Relaxed structures: SrBe2P2

One point defect at a time was put into SrBe2P2: P-on-Be antisite; P vacancy. The perfect cell has 25 atoms. Its lattice was held, and the atoms relaxed.

SrBe2P2 (I4/mmm), relaxed in r2SCAN:
{"group": "I4/mmm", "cell": {"a": 3.675, "c": 12.471}, "sites": [["Be", "4d", 0, 0.5, 0.25], ["P", "4e", 0, 0, 0.3512], ["Sr", "2a", 0, 0, 0]]}

SrBe2P2 (I4/mmm), relaxed in r2SCAN+rVV10:
{"group": "I4/mmm", "cell": {"a": 3.666, "c": 12.42}, "sites": [["Be", "4d", 0, 0.5, 0.25], ["P", "4e", 0, 0, 0.3517], ["Sr", "2a", 0, 0, 0]]}

A neutral P-on-Be antisite in SrBe2P2 (I4/mmm), 25-atom cell, relaxed in r2SCAN:
{"group": "I-4", "cell": {"a": 8.217, "c": 12.471}, "sites": [["Be", "2d", 0, 0.5, 0.75], ["Be", "8g", 0.0944, 0.7966, 0.7464], ["Be", "8g", 0.1055, 0.813, 0.2492], ["P", "2c", 0, 0.5, 0.25], ["P", "4e", 0, 0, 0.3525], ["P", "8g", 0.0991, 0.3023, 0.8524], ["P", "8g", 0.1053, 0.2892, 0.1495], ["Sr", "2a", 0, 0, 0], ["Sr", "8g", 0.1001, 0.2987, 0.5012]]}

A neutral P-on-Be antisite in SrBe2P2 (I4/mmm), 25-atom cell, relaxed in PBEsol:
{"group": "I-4", "cell": {"a": 8.151, "c": 12.282}, "sites": [["Be", "2d", 0, 0.5, 0.75], ["Be", "8g", 0.0945, 0.7966, 0.7457], ["Be", "8g", 0.1052, 0.8127, 0.2492], ["P", "2c", 0, 0.5, 0.25], ["P", "4e", 0, 0, 0.3547], ["P", "8g", 0.0983, 0.3019, 0.8544], ["P", "8g", 0.1053, 0.2896, 0.1477], ["Sr", "2a", 0, 0, 0], ["Sr", "8g", 0.0999, 0.2985, 0.5017]]}

A neutral P-on-Be antisite in SrBe2P2 (I4/mmm), 25-atom cell, relaxed in r2SCAN+rVV10:
{"group": "I-4", "cell": {"a": 8.198, "c": 12.42}, "sites": [["Be", "2d", 0, 0.5, 0.75], ["Be", "8g", 0.0945, 0.7966, 0.7463], ["Be", "8g", 0.1054, 0.813, 0.2492], ["P", "2c", 0, 0.5, 0.25], ["P", "4e", 0, 0, 0.3531], ["P", "8g", 0.099, 0.3023, 0.853], ["P", "8g", 0.1053, 0.2893, 0.1489], ["Sr", "2a", 0, 0, 0], ["Sr", "8g", 0.1, 0.2987, 0.501]]}

A neutral P vacancy in SrBe2P2 (I4/mmm), 25-atom cell, relaxed in r2SCAN:
{"group": "I4", "cell": {"a": 8.217, "c": 12.471}, "sites": [["Be", "4b", 0, 0.5, 0.3523], ["Be", "8c", 0.0985, 0.7984, 0.3485], ["Be", "8c", 0.1, 0.8024, 0.8468], ["P", "2a", 0, 0, 0.244], ["P", "8c", 0.0978, 0.2983, 0.7506], ["P", "8c", 0.1088, 0.3007, 0.4514], ["Sr", "2a", 0, 0, 0.599], ["Sr", "8c", 0.103, 0.3054, 0.1025]]}

A neutral P vacancy in SrBe2P2 (I4/mmm), 25-atom cell, relaxed in PBEsol:
{"group": "I4", "cell": {"a": 8.151, "c": 12.282}, "sites": [["Be", "4b", 0, 0.5, 0.1522], ["Be", "8c", 0.0979, 0.7985, 0.1485], ["Be", "8c", 0.0996, 0.8031, 0.6473], ["P", "2a", 0, 0, 0.0419], ["P", "8c", 0.0979, 0.2983, 0.5487], ["P", "8c", 0.1087, 0.3005, 0.2532], ["Sr", "2a", 0, 0, 0.3991], ["Sr", "8c", 0.1027, 0.3052, 0.9027]]}

A neutral P vacancy in SrBe2P2 (I4/mmm), 25-atom cell, relaxed in r2SCAN+rVV10:
{"group": "I4", "cell": {"a": 8.198, "c": 12.42}, "sites": [["Be", "4b", 0, 0.5, 0.3522], ["Be", "8c", 0.0984, 0.7984, 0.3484], ["Be", "8c", 0.0997, 0.803, 0.8472], ["P", "2a", 0, 0, 0.2432], ["P", "8c", 0.0977, 0.2983, 0.7502], ["P", "8c", 0.1087, 0.3006, 0.4519], ["Sr", "2a", 0, 0, 0.5991], ["Sr", "8c", 0.1028, 0.3053, 0.1023]]}
